Relaxed crystal structures

ScMgSn (I4/mmm), relaxed in r2SCAN:
{"group": "I4/mmm", "cell": {"a": 4.238, "c": 15.319}, "sites": [["Sc", "4e", 0, 0, 0.1661], ["Mg", "4c", 0, 0.5, 0], ["Sn", "4e", 0, 0, 0.3586]]}

MgAlSn (I4/mmm), relaxed in r2SCAN:
{"group": "I4/mmm", "cell": {"a": 4.362, "c": 13.855}, "sites": [["Al", "4e", 0, 0, 0.1474], ["Mg", "4c", 0, 0.5, 0], ["Sn", "4e", 0, 0, 0.3466]]}

SrNiSn (P21/c), relaxed in r2SCAN:
{"group": "P2_1/c", "cell": {"a": 6.598, "b": 6.655, "c": 8.115, "beta": 123.06}, "sites": [["Sr", "4e", 0.2045, 0.1454, 0.4108], ["Ni", "4e", 0.3837, 0.5913, 0.3355], ["Sn", "4e", 0.2729, 0.6436, 0.5826]]}

CaNiSn (P21/c), relaxed in r2SCAN:
{"group": "P2_1/c", "cell": {"a": 6.4, "b": 6.388, "c": 8, "beta": 124.61}, "sites": [["Ca", "4e", 0.2095, 0.1419, 0.4196], ["Ni", "4e", 0.3733, 0.5887, 0.3321], ["Sn", "4e", 0.2523, 0.6372, 0.5754]]}

SrNiSn (Pnma), relaxed in r2SCAN:
{"group": "Pnma", "cell": {"a": 7.728, "b": 4.726, "c": 7.558}, "sites": [["Sr", "4c", 0.0232, 0.25, 0.1813], ["Ni", "4c", 0.3239, 0.25, 0.9064], ["Sn", "4c", 0.1705, 0.25, 0.5888]]}

CaAgSn (P-6m2), relaxed in PBEsol:
{"group": "P-6m2", "cell": {"a": 4.77, "c": 10.775}, "sites": [["Ca", "1a", 0, 0, 0], ["Ca", "2g", 0, 0, 0.3323], ["Ag", "1d", "1/3", "2/3", 0.5], ["Ag", "2i", "2/3", "1/3", 0.191], ["Sn", "1f", "2/3", "1/3", 0.5], ["Sn", "2h", "1/3", "2/3", 0.1477]]}
